Relaxed structures: R-3m Ti8C5(0001) on P-3m1 MgO2H2(0001)

1 cell of Ti8C5(0001) on 4 of MgO2H2(0001), with [1-210] along [11-20]; the film is strained by +2.0% and +2.0% in the plane and −0.9% along its normal. The learned potential PET-MAD placed the film on the substrate, for up to three pairs of terminations. DFT then relaxed up to 6 Å on each side of the interface, with the rest of the substrate held and the rest of the film rigid, and the same atoms of each slab alone.

The interface (15 C, 32 H, 16 Mg, 32 O and 24 Ti atoms), relaxed in r2SCAN+rVV10:
119
Lattice="6.2395 0 0 -3.1197 5.4035 0 0 0 46.08" pbc="T T F"
H 1.571 0.891 6.906
H 4.691 0.891 6.906
H 0.011 3.593 6.906
H 3.131 3.593 6.906
O 1.565 0.896 7.861
O 4.685 0.896 7.861
O 0.005 3.598 7.861
O 3.125 3.598 7.861
Mg -1.555 2.698 8.884
Mg 1.565 2.698 8.884
Mg -3.115 5.399 8.884
Mg 0.005 5.399 8.884
O 0.007 1.796 9.931
O 3.126 1.796 9.931
O -1.553 4.498 9.931
O 1.567 4.498 9.931
H 0.002 1.798 10.889
H 3.122 1.798 10.889
H -1.558 4.5 10.889
H 1.562 4.5 10.889
H 1.56 0.901 11.511
H 4.68 0.901 11.511
H 0 3.602 11.511
H 3.12 3.602 11.511
O 1.56 0.901 12.475
O 4.68 0.901 12.475
O 0 3.602 12.475
O 3.12 3.602 12.475
Mg 0 0 13.513
Mg 3.12 0 13.513
Mg -1.56 2.702 13.513
Mg 1.56 2.702 13.513
O 0 1.801 14.551
O 3.12 1.801 14.551
O -1.56 4.503 14.551
O 1.56 4.503 14.551
H 0 1.801 15.516
H 3.12 1.801 15.516
H -1.56 4.503 15.516
H 1.56 4.503 15.516
H 1.56 0.901 16.084
H 4.68 0.901 16.084
H 0 3.602 16.084
H 3.12 3.602 16.084
O 1.56 0.901 17.049
O 4.68 0.901 17.049
O 0 3.602 17.049
O 3.12 3.602 17.049
Mg 0 0 18.087
Mg 3.12 0 18.087
Mg -1.56 2.702 18.087
Mg 1.56 2.702 18.087
O 0 1.801 19.125
O 3.12 1.801 19.125
O -1.56 4.503 19.125
O 1.56 4.503 19.125
H -0.008 1.845 20.084
H 3.13 1.798 20.085
H -1.449 4.441 20.078
H 1.521 4.489 20.084
H 4.859 0.803 20.697
H 0.147 3.523 20.669
H 1.406 0.823 20.859
H 3.117 3.783 20.859
O 0.068 3.569 21.625
O 4.762 0.86 21.652
O 1.541 0.852 21.811
O 3.158 3.652 21.811
Mg 3.171 0.022 22.615
Mg 4.691 2.657 22.617
Mg 1.706 2.622 22.849
Mg -0.001 0.009 22.945
O 3.32 1.694 23.824
O 0.021 1.898 23.845
O 1.494 4.442 23.837
O -1.082 4.233 23.942
H -0.342 2.796 24.111
H 0.535 4.308 24.107
H -2.872 5.281 25.11
H 1.768 2.572 25.271
Ti 3.28 1.693 25.78
Ti 0.311 1.615 25.938
Ti 1.866 4.347 25.915
Ti -1.374 4.426 25.875
C 4.906 0.786 26.941
C 0.225 3.469 26.957
C 3.376 3.456 26.994
C 1.806 0.77 27.053
Ti -1.315 2.559 28.075
Ti 0.302 5.24 28.142
Ti 1.801 2.642 28.207
Ti -2.946 5.238 28.213
C 1.786 4.381 29.458
Ti 4.908 0.711 30.74
Ti 1.792 0.775 30.748
Ti 0.29 3.503 30.741
Ti 3.297 3.517 30.74
C -1.329 2.577 31.899
C 1.791 2.577 31.895
C -2.888 5.279 31.897
C 0.232 5.279 31.897
Ti 1.791 4.378 33.044
Ti 0.288 1.637 33.054
Ti 3.288 1.649 33.053
Ti -1.32 4.445 33.054
C 1.792 0.776 34.341
Ti 1.792 2.525 35.627
Ti -1.331 2.578 35.59
Ti -2.847 5.304 35.628
Ti 0.185 5.308 35.627
C 0.235 1.675 36.773
C 3.347 1.675 36.779
C -1.329 4.383 36.774
C 1.792 4.381 36.868
Ti 1.787 0.775 37.868
Ti 4.913 0.897 37.939
Ti 0.128 3.417 37.934
Ti 3.455 3.419 37.938
C -1.324 2.581 39.063

The strained slab of R-3m Ti8C5(0001) alone (15 C and 24 Ti atoms), relaxed in r2SCAN+rVV10:
39
Lattice="6.2395 0 0 -3.1197 5.4035 0 0 0 26.88" pbc="T T F"
Ti 0.319 1.61 6.916
Ti 3.34 1.61 6.916
Ti 1.83 4.341 6.863
Ti -1.29 4.399 6.917
C 4.95 0.748 7.92
C 0.262 3.434 7.919
C 3.4 3.434 7.92
C 1.832 0.737 8.037
Ti -1.288 2.538 9.102
Ti 1.83 2.615 9.165
Ti -2.916 5.204 9.165
Ti 0.337 5.202 9.166
C 1.833 4.338 10.438
Ti 1.835 0.735 11.722
Ti 4.95 0.671 11.714
Ti 0.332 3.463 11.714
Ti 3.339 3.477 11.714
C -1.286 2.537 12.873
C 1.833 2.537 12.869
C -2.845 5.238 12.87
C 0.275 5.239 12.87
Ti 0.33 1.597 14.027
Ti 3.331 1.609 14.027
Ti 1.834 4.338 14.018
Ti -1.278 4.405 14.028
C 1.835 0.736 15.315
Ti -1.288 2.537 16.564
Ti 1.835 2.485 16.601
Ti -2.805 5.263 16.601
Ti 0.227 5.268 16.601
C 0.277 1.635 17.747
C -1.287 4.343 17.748
C 3.389 1.634 17.753
C 1.834 4.34 17.842
Ti 1.83 0.734 18.842
Ti 4.955 0.856 18.912
Ti 0.17 3.377 18.908
Ti 3.498 3.379 18.912
C -1.282 2.541 20.037
